Relaxed structures from a DFT study of N in place of O at the 180° domain wall on (100) in polar orthorhombic (Pca21) HfO2

They can include metastable forms and reference structures, such as a clean host or a free molecule. Learned potentials proposed many of the starting structures, and made any amorphous part.

The defect with the wall at one place (Hf64NO127, charge -1), relaxed in r2SCAN+rVV10:
192
Lattice="5.0433 5.0175 0 -5.0433 5.0175 0 -0.0796 -0.0986 41.7542" pbc="T T T"
Hf 0.087 4.921 0.158
Hf 0.087 9.939 0.158
O -2.795 5.77 0.624
O 2.249 5.77 0.624
O -1.255 3.391 1.271
O -1.255 8.408 1.272
O 1.266 3.588 1.374
O 1.266 8.606 1.374
O -0.478 0.773 1.959
O -0.478 5.791 1.958
Hf -2.414 4.876 2.43
Hf 2.63 4.876 2.43
Hf 0.058 2.555 2.769
Hf 0.057 7.572 2.769
O -3.091 6.612 3.254
O 1.953 6.612 3.254
O -1.179 3.929 3.861
O 3.864 3.929 3.862
O -3.707 3.915 3.987
O 1.336 3.915 3.987
O -0.599 1.576 4.54
O -0.599 6.593 4.54
Hf -2.448 2.548 5.035
Hf -2.448 7.566 5.035
Hf 0.076 4.875 5.383
Hf 0.076 9.892 5.383
O -3.122 5.852 5.891
O 1.921 5.852 5.891
O -1.187 3.504 6.452
O -1.187 8.522 6.452
O 1.334 3.506 6.598
O 1.334 8.523 6.598
O -0.6 0.834 7.155
O -0.6 5.851 7.155
Hf -2.447 4.878 7.653
Hf 2.596 4.878 7.653
Hf 0.075 2.55 7.998
Hf 0.075 7.567 7.998
O -3.119 6.595 8.505
O 1.924 6.595 8.505
O -1.188 3.919 9.059
O 3.856 3.919 9.059
O -3.71 3.925 9.199
O 1.333 3.924 9.199
O -0.589 1.583 9.783
O -0.589 6.601 9.783
Hf -2.448 2.552 10.269
Hf -2.448 7.57 10.268
Hf 0.081 4.876 10.612
Hf 0.081 9.893 10.612
O -3.092 5.827 11.093
O 1.952 5.827 11.093
O -1.196 3.53 11.671
O -1.196 8.547 11.671
O 1.324 3.484 11.781
O 1.324 8.501 11.781
O -0.499 0.792 12.445
O -0.499 5.809 12.445
Hf -2.455 4.89 12.876
Hf 2.588 4.889 12.876
Hf 0.104 2.569 13.206
Hf 0.104 7.586 13.206
O -2.823 6.733 13.592
O 2.22 6.733 13.592
O -1.294 3.791 14.333
O 3.75 3.791 14.333
O -3.816 4.13 14.335
O 1.228 4.13 14.335
O 0.235 1.714 15.076
O 0.234 6.731 15.076
Hf 2.356 2.568 15.482
Hf 2.356 7.585 15.482
Hf -0.133 4.889 15.813
Hf 4.911 4.889 15.813
O -2.087 5.806 16.22
O 2.956 5.806 16.22
O 1.131 3.48 16.89
O 1.131 8.498 16.89
O -1.392 3.529 16.996
O -1.392 8.547 16.996
O 0.505 0.809 17.572
O 0.505 5.827 17.572
Hf -2.669 4.873 18.077
Hf 2.375 4.872 18.077
Hf -0.141 2.549 18.42
Hf -0.142 7.567 18.42
O -2 6.601 18.882
O 3.043 6.601 18.882
O -3.923 3.927 19.472
O 1.12 3.927 19.472
O -1.402 3.915 19.611
O 3.641 3.915 19.612
O 0.532 1.575 20.158
O 0.533 6.593 20.158
Hf 2.378 2.552 20.692
Hf 2.378 7.569 20.692
Hf -0.142 4.881 21.035
Hf 4.901 4.88 21.037
O -1.987 5.853 21.511
O 3.056 5.853 21.512
O 1.118 3.504 22.074
O 1.117 8.52 22.074
O -1.405 3.513 22.224
O -1.404 8.53 22.225
O 0.539 0.841 22.763
O 0.538 5.857 22.764
Hf -2.665 4.877 23.309
Hf 2.378 4.878 23.311
Hf -0.145 2.549 23.651
Hf -0.145 7.56 23.656
O -1.986 6.59 24.129
O 3.059 6.592 24.13
O -3.929 3.923 24.681
O 1.112 3.926 24.685
O -1.407 3.918 24.839
O 3.633 3.915 24.836
O 0.541 1.57 25.368
O 0.537 6.584 25.378
Hf -2.664 2.556 25.933
Hf 2.372 2.555 25.927
Hf -0.153 4.877 26.281
Hf 4.897 4.884 26.26
O -1.985 5.867 26.749
O 3.06 5.857 26.74
O 1.118 3.51 27.305
O 1.106 8.525 27.29
O -1.425 3.53 27.457
O -1.403 8.527 27.452
O 0.541 0.845 27.96
O 0.543 5.869 27.989
Hf -2.684 4.885 28.539
Hf 2.379 4.876 28.53
Hf -0.14 2.523 28.936
Hf -0.144 7.563 28.88
O -1.947 6.58 29.363
O 3.009 6.611 29.351
O -3.924 3.885 29.905
O 1.114 3.985 29.922
O -1.42 3.941 30.09
O 3.631 3.926 30.063
N 0.533 1.573 30.623
O 0.529 6.592 30.644
Hf -2.659 2.543 31.136
Hf 2.324 2.503 31.116
Hf -0.136 4.875 31.485
Hf 4.893 4.905 31.456
O 3.024 5.842 32.003
O -1.958 5.86 32.027
O 1.129 8.528 32.542
O 1.12 3.52 32.57
O -1.4 3.496 32.711
O -1.413 8.519 32.741
O 0.532 0.819 33.301
O 0.538 5.857 33.269
Hf -2.665 4.877 33.742
Hf 2.384 4.869 33.746
Hf -0.136 2.543 34.087
Hf -0.147 7.573 34.075
O -1.982 6.578 34.642
O 3.068 6.583 34.631
O -3.92 3.907 35.172
O 1.124 3.909 35.177
O -1.399 3.922 35.323
O 3.644 3.92 35.337
O 0.537 1.573 35.901
O 0.539 6.586 35.892
Hf -2.662 2.541 36.353
Hf 2.383 2.542 36.361
Hf -0.135 4.871 36.703
Hf 4.91 4.869 36.706
O 3.064 5.85 37.248
O -1.978 5.85 37.25
O 1.125 3.512 37.794
O 1.125 8.528 37.791
O -1.404 3.487 37.916
O -1.403 8.506 37.922
O 0.513 0.806 38.534
O 0.512 5.825 38.532
Hf -2.639 4.867 38.971
Hf 2.403 4.87 38.971
Hf -0.163 2.547 39.311
Hf -0.162 7.564 39.312
O -2.091 6.64 39.829
O 2.951 6.641 39.828
O -3.85 3.84 40.406
O 1.193 3.84 40.406
O -1.332 4.025 40.513
O 3.711 4.025 40.514
O 0.232 1.659 41.158
O 0.233 6.675 41.158
Hf -2.668 2.506 41.582
Hf 2.375 2.506 41.582

The defect with the wall at one place (Hf64NO127, charge -1), relaxed in r2SCAN+rVV10:
192
Lattice="5.0433 5.0175 0 -5.0433 5.0175 0 -0.0796 -0.0986 41.7542" pbc="T T T"
Hf -4.946 4.923 0.168
Hf 0.097 4.923 0.168
O -2.799 5.771 0.599
O 2.244 5.771 0.599
O -1.239 3.402 1.245
O -1.239 8.42 1.244
O 1.28 3.59 1.351
O 1.28 8.607 1.351
O -0.476 0.786 1.929
O -0.476 5.803 1.93
Hf -2.406 4.882 2.438
Hf 2.637 4.883 2.438
Hf 0.07 2.56 2.779
Hf 0.07 7.578 2.778
O -3.082 6.621 3.226
O 1.962 6.621 3.225
O -1.166 3.941 3.839
O 3.878 3.941 3.839
O -3.693 3.919 3.963
O 1.35 3.919 3.963
O -0.59 1.58 4.509
O -0.59 6.597 4.508
Hf -2.435 2.559 5.045
Hf -2.434 7.577 5.044
Hf 0.091 4.886 5.391
Hf 0.092 9.902 5.392
O -3.108 5.86 5.864
O 1.934 5.86 5.862
O -1.17 3.508 6.43
O -1.17 8.525 6.429
O 1.352 3.52 6.578
O 1.352 8.537 6.579
O -0.591 0.848 7.117
O -0.59 5.864 7.117
Hf -2.429 4.885 7.665
Hf 2.614 4.884 7.662
Hf 0.092 2.555 8.005
Hf 0.092 7.567 8.009
O -3.111 6.599 8.483
O 1.934 6.597 8.482
O -1.164 3.933 9.04
O 3.877 3.93 9.036
O -3.686 3.921 9.19
O 1.354 3.924 9.193
O -0.593 1.577 9.722
O -0.59 6.59 9.732
Hf -2.425 2.561 10.281
Hf -2.432 7.58 10.286
Hf -4.949 4.891 10.614
Hf 0.1 4.884 10.635
O -3.113 5.864 11.094
O 1.933 5.873 11.102
O -1.159 8.531 11.643
O -1.171 3.516 11.66
O 1.371 3.537 11.812
O 1.35 8.534 11.806
O -0.594 0.852 12.314
O -0.596 5.875 12.344
Hf -2.432 4.883 12.885
Hf 2.632 4.892 12.893
Hf 0.091 7.57 13.234
Hf 0.087 2.53 13.291
O -3.062 6.616 13.705
O 1.894 6.586 13.716
O 3.871 3.892 14.259
O -1.167 3.993 14.277
O -3.684 3.931 14.419
O 1.366 3.948 14.446
N -0.587 1.578 14.976
O -0.582 6.6 14.999
Hf -2.377 2.51 15.47
Hf -2.438 7.568 15.491
Hf -4.946 4.911 15.811
Hf 0.081 4.882 15.841
O -3.077 5.85 16.358
O 1.905 5.868 16.381
O -1.175 3.527 16.925
O -1.184 8.536 16.897
O 1.345 3.505 17.068
O 1.358 8.529 17.099
O -0.592 5.864 17.624
O -0.587 0.827 17.655
Hf -2.438 4.877 18.101
Hf 2.612 4.885 18.097
Hf 0.081 2.552 18.443
Hf 0.092 7.581 18.431
O -3.123 6.59 18.986
O 1.927 6.585 18.997
O -1.179 3.917 19.532
O 3.865 3.914 19.527
O -3.699 3.925 19.695
O 1.344 3.928 19.681
O -0.594 6.594 20.245
O -0.592 1.581 20.255
Hf -2.44 2.548 20.719
Hf -2.438 7.564 20.71
Hf -4.961 4.878 21.061
Hf 0.084 4.88 21.058
O -3.114 5.855 21.601
O 1.928 5.855 21.603
O -1.18 3.518 22.147
O -1.18 8.533 22.144
O 1.341 3.501 22.285
O 1.341 8.52 22.29
O -0.582 0.828 22.881
O -0.581 5.847 22.878
Hf -2.44 4.881 23.332
Hf 2.602 4.879 23.331
Hf 0.087 2.558 23.674
Hf 0.086 7.575 23.675
O -3.087 6.62 24.188
O 1.955 6.619 24.189
O -1.19 3.9 24.764
O 3.853 3.899 24.763
O -3.713 3.95 24.869
O 1.33 3.95 24.868
O -0.493 1.626 25.541
O -0.495 6.642 25.542
Hf -2.449 2.54 25.939
Hf -2.449 7.557 25.94
Hf -4.94 4.862 26.271
Hf 0.105 4.862 26.271
O -2.817 5.716 26.684
O 2.231 5.715 26.684
O 1.235 3.299 27.424
O -1.287 3.639 27.427
O 1.235 8.317 27.424
O -1.287 8.654 27.427
O 0.241 0.694 28.169
O 0.245 5.712 28.169
Hf -2.687 4.859 28.546
Hf 2.359 4.859 28.546
Hf -0.125 2.539 28.876
Hf -0.125 7.556 28.876
O -2.081 6.635 29.315
O 2.962 6.636 29.316
O -3.904 3.943 29.979
O 1.14 3.943 29.978
O -1.384 3.899 30.088
O 3.659 3.899 30.088
O 0.512 1.602 30.667
O 0.512 6.62 30.668
Hf -2.66 2.551 31.141
Hf 2.384 2.551 31.14
Hf -0.131 4.875 31.483
Hf 4.913 4.875 31.483
O -1.989 5.845 31.978
O 3.054 5.845 31.978
O 1.133 3.504 32.56
O 1.133 8.521 32.561
O -1.39 3.508 32.7
O -1.39 8.525 32.7
O 0.541 0.832 33.256
O 0.541 5.849 33.256
Hf -2.652 4.879 33.754
Hf 2.392 4.878 33.754
Hf -0.129 2.55 34.099
Hf -0.128 7.568 34.099
O -1.976 6.594 34.605
O 3.068 6.593 34.605
O -3.909 3.922 35.162
O 1.134 3.921 35.162
O -1.388 3.924 35.306
O 3.655 3.924 35.306
O 0.547 1.576 35.869
O 0.547 6.594 35.869
Hf -2.651 2.552 36.368
Hf 2.393 2.552 36.368
Hf -0.126 4.878 36.716
Hf 4.918 4.878 36.716
O -1.974 5.853 37.219
O 3.069 5.853 37.219
O 1.134 3.513 37.772
O 1.134 8.531 37.772
O -1.394 3.497 37.896
O -1.394 8.515 37.896
O 0.518 0.815 38.505
O 0.518 5.832 38.505
Hf -2.63 4.873 38.981
Hf 2.413 4.873 38.981
Hf -0.157 2.552 39.321
Hf -0.158 7.569 39.321
O -2.092 6.654 39.8
O 2.951 6.653 39.8
O -3.838 3.841 40.383
O 1.205 3.841 40.384
O -1.318 4.036 40.487
O 3.725 4.036 40.487
O 0.226 1.659 41.134
O 0.226 6.677 41.134
Hf -2.658 2.508 41.591
Hf 2.386 2.508 41.591

The defect with the wall at one place (Hf64NO127, charge -1), relaxed in r2SCAN+rVV10:
192
Lattice="5.0433 5.0175 0 -5.0433 5.0175 0 -0.0796 -0.0986 41.7542" pbc="T T T"
Hf 0.083 4.919 0.166
Hf 0.083 9.937 0.166
O -2.81 5.767 0.608
O 2.233 5.767 0.608
O -1.256 3.396 1.254
O -1.256 8.413 1.255
O 1.263 3.586 1.36
O 1.263 8.603 1.359
O -0.49 0.779 1.94
O -0.49 5.796 1.94
Hf -2.423 4.877 2.436
Hf 2.621 4.878 2.436
Hf 0.052 2.555 2.777
Hf 0.052 7.573 2.777
O -3.099 6.616 3.235
O 1.945 6.616 3.235
O -1.186 3.934 3.847
O 3.858 3.934 3.847
O -3.713 3.915 3.971
O 1.33 3.915 3.971
O -0.608 1.576 4.521
O -0.608 6.593 4.52
Hf -2.455 2.553 5.042
Hf -2.455 7.57 5.042
Hf 0.07 4.879 5.39
Hf 0.07 9.896 5.39
O -3.128 5.853 5.871
O 1.915 5.853 5.871
O -1.194 3.505 6.437
O -1.194 8.522 6.437
O 1.327 3.51 6.583
O 1.327 8.528 6.582
O -0.607 0.838 7.135
O -0.607 5.856 7.135
Hf -2.455 4.879 7.659
Hf 2.589 4.879 7.659
Hf 0.07 2.55 8.005
Hf 0.069 7.568 8.005
O -3.124 6.6 8.485
O 1.919 6.599 8.485
O -1.193 3.924 9.043
O 3.85 3.924 9.044
O -3.717 3.925 9.185
O 1.327 3.925 9.185
O -0.595 1.584 9.763
O -0.595 6.602 9.762
Hf -2.454 2.557 10.275
Hf -2.453 7.575 10.276
Hf 0.076 4.882 10.618
Hf 0.076 9.899 10.62
O -3.095 5.829 11.075
O 1.948 5.829 11.076
O -1.201 3.532 11.654
O -1.201 8.549 11.655
O 1.319 3.49 11.769
O 1.319 8.506 11.769
O -0.504 0.798 12.427
O -0.504 5.815 12.424
Hf -2.461 4.892 12.883
Hf 2.582 4.892 12.885
Hf 0.101 2.574 13.212
Hf 0.104 7.586 13.217
O -2.833 6.735 13.579
O 2.217 6.738 13.578
O -1.299 3.799 14.317
O 3.742 3.79 14.314
O -3.821 4.13 14.323
O 1.22 4.131 14.328
O 0.221 1.717 15.059
O 0.224 6.722 15.06
Hf 2.351 2.571 15.49
Hf 2.361 7.589 15.494
Hf -0.143 4.883 15.832
Hf 4.904 4.89 15.811
O -2.095 5.813 16.21
O 2.952 5.801 16.2
O 1.13 3.478 16.894
O 1.12 8.494 16.874
O -1.413 3.543 16.985
O -1.392 8.54 16.981
O 0.499 0.804 17.535
O 0.507 5.834 17.561
Hf -2.69 4.875 18.078
Hf 2.375 4.868 18.071
Hf -0.142 7.563 18.422
Hf -0.138 2.524 18.477
O -1.968 6.59 18.873
O 2.994 6.619 18.863
O -3.921 3.889 19.46
O 1.121 3.988 19.477
O -1.416 3.939 19.624
O 3.634 3.921 19.599
N 0.523 1.58 20.171
O 0.521 6.596 20.187
Hf 2.322 2.501 20.652
Hf 2.386 7.558 20.673
Hf -0.132 4.871 21.026
Hf 4.896 4.901 20.996
O 3.019 5.836 21.534
O -1.962 5.854 21.558
O 1.125 3.513 22.113
O 1.134 8.52 22.084
O -1.398 3.494 22.248
O -1.41 8.518 22.28
O 0.533 0.812 22.839
O 0.537 5.851 22.806
Hf -2.664 4.873 23.28
Hf 2.385 4.865 23.284
Hf -0.132 2.54 23.625
Hf -0.143 7.57 23.612
O -1.979 6.572 24.179
O 3.071 6.578 24.169
O -3.918 3.905 24.71
O 1.126 3.907 24.715
O -1.398 3.914 24.867
O 3.645 3.911 24.881
O 0.544 1.569 25.43
O 0.547 6.581 25.419
Hf -2.659 2.535 25.893
Hf 2.386 2.536 25.902
Hf -0.133 4.87 26.239
Hf -0.132 9.886 26.242
O -1.97 5.852 26.792
O 3.072 5.853 26.789
O 1.127 3.506 27.327
O 1.127 8.522 27.325
O -1.396 3.497 27.483
O -1.396 8.516 27.488
O 0.55 0.83 28.036
O 0.549 5.848 28.033
Hf -2.654 4.872 28.517
Hf 2.388 4.875 28.517
Hf -0.132 2.543 28.857
Hf -0.132 7.56 28.859
O -1.969 6.577 29.403
O 3.074 6.578 29.402
O -3.916 3.908 29.939
O 1.128 3.909 29.939
O -1.394 3.914 30.097
O 3.648 3.914 30.098
O 0.55 1.565 30.646
O 0.551 6.582 30.646
Hf -2.654 2.54 31.135
Hf 2.389 2.54 31.134
Hf -0.131 4.871 31.477
Hf 4.912 4.871 31.476
O -1.97 5.852 32.014
O 3.074 5.852 32.014
O 1.128 3.505 32.552
O 1.128 8.523 32.552
O -1.394 3.5 32.708
O -1.394 8.517 32.708
O 0.549 0.833 33.259
O 0.549 5.85 33.259
Hf -2.654 4.875 33.752
Hf 2.389 4.875 33.752
Hf -0.134 2.544 34.094
Hf -0.134 7.561 34.094
O -1.974 6.584 34.623
O 3.069 6.584 34.623
O -3.917 3.911 35.164
O 1.126 3.911 35.164
O -1.395 3.919 35.315
O 3.648 3.919 35.315
O 0.543 1.568 35.877
O 0.543 6.586 35.877
Hf -2.658 2.545 36.366
Hf 2.385 2.546 36.366
Hf -0.134 4.872 36.713
Hf 4.909 4.872 36.713
O -1.98 5.849 37.233
O 3.064 5.849 37.233
O 1.124 3.51 37.779
O 1.124 8.527 37.779
O -1.404 3.491 37.905
O -1.404 8.509 37.905
O 0.51 0.81 38.515
O 0.51 5.827 38.515
Hf -2.641 4.869 38.979
Hf 2.402 4.869 38.979
Hf -0.167 2.547 39.319
Hf -0.167 7.564 39.319
O -2.1 6.646 39.812
O 2.943 6.646 39.812
O -3.852 3.838 40.392
O 1.191 3.838 40.392
O -1.332 4.029 40.497
O 3.711 4.029 40.497
O 0.219 1.656 41.143
O 0.219 6.674 41.143
Hf -2.673 2.504 41.59
Hf 2.371 2.504 41.59

The defect with the wall at one place (Hf64NO127, charge -1), relaxed in r2SCAN+rVV10:
192
Lattice="5.0433 5.0175 0 -5.0433 5.0175 0 -0.0796 -0.0986 41.7542" pbc="T T T"
Hf 0.082 4.917 0.166
Hf 0.082 9.935 0.166
O -2.811 5.765 0.609
O 2.232 5.765 0.609
O -1.258 3.393 1.254
O -1.258 8.41 1.254
O 1.261 3.583 1.36
O 1.261 8.601 1.36
O -0.492 0.775 1.94
O -0.492 5.793 1.939
Hf -2.424 4.874 2.436
Hf 2.619 4.874 2.436
Hf 0.05 2.552 2.776
Hf 0.05 7.57 2.776
O -3.101 6.611 3.235
O 1.942 6.611 3.235
O -1.187 3.93 3.847
O 3.856 3.93 3.847
O -3.715 3.911 3.972
O 1.328 3.911 3.972
O -0.611 1.571 4.519
O -0.611 6.589 4.519
Hf -2.457 2.548 5.042
Hf -2.457 7.566 5.042
Hf 0.067 4.875 5.389
Hf 0.067 9.892 5.389
O -3.133 5.85 5.872
O 1.911 5.85 5.873
O -1.196 3.5 6.437
O -1.196 8.517 6.437
O 1.325 3.508 6.586
O 1.325 8.525 6.586
O -0.615 0.835 7.13
O -0.615 5.853 7.129
Hf -2.457 4.875 7.66
Hf 2.586 4.874 7.66
Hf 0.064 2.544 8.005
Hf 0.064 7.562 8.004
O -3.135 6.59 8.489
O 1.907 6.589 8.489
O -1.197 3.919 9.044
O 3.846 3.919 9.045
O -3.72 3.916 9.194
O 1.324 3.915 9.195
O -0.614 1.567 9.745
O -0.614 6.586 9.744
Hf -2.46 2.549 10.277
Hf -2.459 7.566 10.278
Hf 0.068 4.878 10.621
Hf 0.066 9.893 10.623
O -3.131 5.845 11.097
O 1.915 5.846 11.099
O -1.196 3.505 11.652
O -1.196 8.521 11.656
O 1.325 3.507 11.799
O 1.322 8.518 11.798
O -0.601 0.828 12.374
O -0.597 5.845 12.371
Hf -2.458 4.871 12.893
Hf 2.586 4.873 12.894
Hf 0.075 2.548 13.232
Hf 0.074 7.558 13.242
O -3.094 6.619 13.682
O 1.944 6.618 13.693
O -1.203 3.901 14.264
O 3.837 3.893 14.266
O -3.728 3.942 14.38
O 1.316 3.939 14.387
O -0.494 1.629 15.031
O -0.517 6.615 15.043
Hf -2.45 2.553 15.502
Hf -2.475 7.55 15.505
Hf 0.113 4.851 15.844
Hf 0.077 9.874 15.819
O -2.883 5.725 16.202
O 2.268 5.708 16.182
O -1.315 3.685 16.93
O 1.219 8.321 16.929
O -1.295 8.613 16.928
O 1.225 3.304 16.958
O 0.153 0.68 17.66
O 0.284 5.733 17.673
Hf -2.722 4.867 18.102
Hf 2.384 4.863 18.093
Hf -0.125 7.551 18.434
Hf -0.141 2.52 18.489
O -2.043 6.627 18.813
O 2.908 6.67 18.827
O -3.914 3.915 19.495
O 1.142 4.015 19.507
O -1.407 3.935 19.614
O 3.648 3.905 19.6
N 0.502 1.61 20.195
O 0.495 6.624 20.218
Hf 2.321 2.512 20.654
Hf 2.385 7.567 20.681
Hf -0.128 4.872 21.026
Hf 4.897 4.906 21
O -1.975 5.849 21.54
O 3.006 5.831 21.521
O 1.129 3.514 22.125
O 1.137 8.523 22.097
O -1.394 3.5 22.247
O -1.407 8.524 22.279
O 0.527 0.812 22.845
O 0.531 5.849 22.813
Hf -2.663 4.879 23.279
Hf 2.386 4.869 23.286
Hf -0.129 2.545 23.627
Hf -0.14 7.575 23.614
O -1.982 6.58 24.174
O 3.068 6.585 24.164
O -3.914 3.912 24.715
O 1.129 3.913 24.72
O -1.395 3.919 24.866
O 3.648 3.916 24.881
O 0.543 1.575 25.432
O 0.546 6.588 25.422
Hf -2.657 2.539 25.893
Hf 2.388 2.54 25.902
Hf -0.131 4.874 26.24
Hf -0.13 9.89 26.243
O -1.97 5.855 26.791
O 3.072 5.855 26.788
O 1.129 3.508 27.329
O 1.129 8.524 27.327
O -1.394 3.501 27.483
O -1.394 8.52 27.488
O 0.551 0.832 28.037
O 0.55 5.851 28.034
Hf -2.653 4.875 28.517
Hf 2.389 4.877 28.517
Hf -0.13 2.546 28.858
Hf -0.13 7.563 28.859
O -1.968 6.58 29.403
O 3.075 6.581 29.402
O -3.914 3.911 29.94
O 1.129 3.911 29.94
O -1.393 3.916 30.097
O 3.65 3.916 30.098
O 0.551 1.567 30.646
O 0.552 6.584 30.646
Hf -2.653 2.542 31.135
Hf 2.39 2.541 31.134
Hf -0.13 4.873 31.477
Hf 4.913 4.873 31.476
O -1.969 5.854 32.014
O 3.074 5.854 32.014
O 1.128 3.506 32.552
O 1.128 8.524 32.552
O -1.394 3.501 32.708
O -1.394 8.518 32.708
O 0.549 0.834 33.26
O 0.549 5.851 33.26
Hf -2.654 4.875 33.751
Hf 2.39 4.875 33.751
Hf -0.134 2.545 34.094
Hf -0.134 7.562 34.094
O -1.974 6.584 34.623
O 3.069 6.584 34.623
O -3.917 3.911 35.164
O 1.126 3.911 35.164
O -1.395 3.92 35.315
O 3.648 3.92 35.315
O 0.543 1.568 35.877
O 0.543 6.585 35.877
Hf -2.658 2.545 36.366
Hf 2.385 2.545 36.366
Hf -0.134 4.872 36.713
Hf 4.909 4.872 36.713
O -1.98 5.848 37.233
O 3.063 5.848 37.233
O 1.123 3.509 37.779
O 1.123 8.526 37.779
O -1.404 3.49 37.905
O -1.404 8.508 37.905
O 0.51 0.809 38.515
O 0.51 5.826 38.515
Hf -2.642 4.867 38.979
Hf 2.402 4.867 38.979
Hf -0.168 2.545 39.319
Hf -0.168 7.563 39.319
O -2.101 6.645 39.812
O 2.942 6.645 39.812
O -3.853 3.836 40.392
O 1.191 3.836 40.392
O -1.333 4.027 40.497
O 3.71 4.027 40.497
O 0.218 1.654 41.143
O 0.218 6.671 41.143
Hf -2.674 2.502 41.59
Hf 2.369 2.502 41.59

The defect with the wall at one place (Hf64NO127, charge -1), relaxed in r2SCAN+rVV10:
192
Lattice="5.0433 5.0175 0 -5.0433 5.0175 0 -0.0796 -0.0986 41.7542" pbc="T T T"
Hf 0.082 4.918 0.166
Hf 0.082 9.936 0.166
O -2.811 5.766 0.609
O 2.232 5.766 0.609
O -1.258 3.394 1.254
O -1.258 8.411 1.255
O 1.261 3.584 1.36
O 1.261 8.602 1.36
O -0.492 0.777 1.94
O -0.492 5.795 1.94
Hf -2.425 4.876 2.436
Hf 2.619 4.876 2.436
Hf 0.05 2.554 2.776
Hf 0.049 7.571 2.776
O -3.102 6.613 3.236
O 1.942 6.613 3.236
O -1.188 3.932 3.847
O 3.855 3.932 3.847
O -3.716 3.913 3.972
O 1.328 3.913 3.973
O -0.612 1.574 4.519
O -0.612 6.591 4.519
Hf -2.458 2.551 5.042
Hf -2.458 7.568 5.042
Hf 0.066 4.877 5.389
Hf 0.066 9.895 5.389
O -3.135 5.854 5.873
O 1.909 5.854 5.873
O -1.197 3.503 6.437
O -1.197 8.52 6.437
O 1.325 3.511 6.587
O 1.325 8.529 6.587
O -0.617 0.838 7.128
O -0.617 5.856 7.128
Hf -2.458 4.878 7.661
Hf 2.585 4.878 7.661
Hf 0.062 2.547 8.004
Hf 0.062 7.565 8.004
O -3.139 6.591 8.491
O 1.904 6.591 8.491
O -1.198 3.923 9.044
O 3.845 3.923 9.045
O -3.72 3.918 9.198
O 1.323 3.917 9.198
O -0.621 1.57 9.739
O -0.621 6.588 9.739
Hf -2.461 2.552 10.278
Hf -2.461 7.569 10.278
Hf 0.063 4.882 10.62
Hf 0.063 9.899 10.622
O -3.139 5.854 11.102
O 1.904 5.854 11.102
O -1.198 3.508 11.654
O -1.198 8.525 11.657
O 1.322 3.512 11.806
O 1.322 8.528 11.808
O -0.617 0.843 12.355
O -0.616 5.859 12.354
Hf -2.46 4.88 12.895
Hf 2.582 4.878 12.894
Hf 0.066 2.551 13.237
Hf 0.066 7.563 13.242
O -3.131 6.602 13.708
O 1.913 6.598 13.71
O -1.195 3.924 14.264
O 3.846 3.924 14.269
O -3.718 3.921 14.409
O 1.322 3.927 14.411
O -0.602 1.583 14.98
O -0.6 6.598 14.985
Hf -2.455 2.559 15.509
Hf 2.58 2.561 15.513
Hf -4.972 4.881 15.845
Hf 0.076 4.881 15.863
O -3.097 5.826 16.288
O 1.948 5.831 16.307
O -1.22 3.549 16.877
O -1.204 8.54 16.886
O 1.315 3.489 17
O 1.308 8.501 16.999
O -0.499 0.784 17.622
O -0.5 5.835 17.652
Hf -2.47 4.897 18.099
Hf 2.596 4.878 18.102
Hf 0.07 2.549 18.488
Hf 0.106 7.599 18.462
O -2.834 6.734 18.803
O 2.293 6.75 18.805
O 3.745 3.779 19.56
O -1.299 3.902 19.551
O -3.807 4.11 19.562
O 1.243 4.167 19.555
N 0.16 1.761 20.348
O 0.283 6.714 20.301
Hf 2.275 2.532 20.7
Hf -2.605 2.562 20.691
Hf -0.107 4.892 21.035
Hf 4.898 4.924 21.017
O -2.073 5.818 21.481
O 2.883 5.77 21.488
O 1.164 8.48 22.126
O 1.134 3.494 22.166
O -1.378 3.534 22.252
O -1.403 8.528 22.264
O 0.483 5.817 22.848
O 0.499 0.773 22.873
Hf -2.667 4.868 23.285
Hf 2.376 4.863 23.298
Hf -0.134 2.539 23.63
Hf -0.135 7.577 23.61
O 3.05 6.594 24.146
O -2.001 6.588 24.155
O -3.911 3.913 24.73
O 1.126 3.909 24.734
O -1.395 3.911 24.869
O 3.649 3.913 24.876
O 0.533 1.575 25.436
O 0.538 6.59 25.427
Hf -2.66 2.537 25.897
Hf 2.387 2.536 25.899
Hf -0.13 4.87 26.241
Hf -0.129 9.884 26.245
O -1.976 5.848 26.785
O 3.067 5.848 26.782
O 1.131 3.502 27.333
O 1.131 8.518 27.333
O -1.393 3.498 27.484
O -1.392 8.515 27.485
O 0.548 0.826 28.039
O 0.547 5.845 28.037
Hf -2.653 4.872 28.517
Hf 2.389 4.873 28.516
Hf -0.129 2.543 28.858
Hf -0.129 7.559 28.86
O -1.969 6.578 29.401
O 3.074 6.578 29.4
O -3.913 3.909 29.942
O 1.13 3.909 29.941
O -1.392 3.913 30.097
O 3.651 3.913 30.097
O 0.551 1.565 30.647
O 0.551 6.582 30.647
Hf -2.652 2.539 31.134
Hf 2.39 2.539 31.134
Hf -0.13 4.87 31.476
Hf -0.13 9.888 31.476
O -1.969 5.851 32.013
O 3.074 5.851 32.013
O 1.129 3.504 32.553
O 1.129 8.522 32.553
O -1.393 3.499 32.707
O -1.393 8.516 32.707
O 0.549 0.831 33.26
O 0.549 5.849 33.26
Hf -2.653 4.873 33.751
Hf 2.39 4.873 33.751
Hf -0.133 2.543 34.094
Hf -0.133 7.56 34.093
O -1.974 6.583 34.623
O 3.07 6.583 34.623
O -3.916 3.91 35.164
O 1.127 3.91 35.164
O -1.394 3.918 35.315
O 3.649 3.918 35.315
O 0.543 1.567 35.877
O 0.543 6.585 35.877
Hf -2.658 2.544 36.365
Hf 2.386 2.545 36.365
Hf -0.134 4.871 36.713
Hf 4.91 4.871 36.713
O -1.98 5.847 37.232
O 3.063 5.847 37.232
O 1.124 3.508 37.779
O 1.124 8.526 37.779
O -1.404 3.49 37.905
O -1.404 8.507 37.905
O 0.51 0.808 38.515
O 0.51 5.826 38.515
Hf -2.641 4.867 38.979
Hf 2.402 4.867 38.979
Hf -0.168 2.545 39.318
Hf -0.168 7.563 39.319
O -2.101 6.645 39.812
O 2.942 6.645 39.812
O -3.853 3.837 40.392
O 1.191 3.837 40.392
O -1.333 4.028 40.497
O 3.71 4.028 40.497
O 0.218 1.655 41.143
O 0.218 6.672 41.143
Hf -2.674 2.503 41.589
Hf 2.369 2.503 41.589
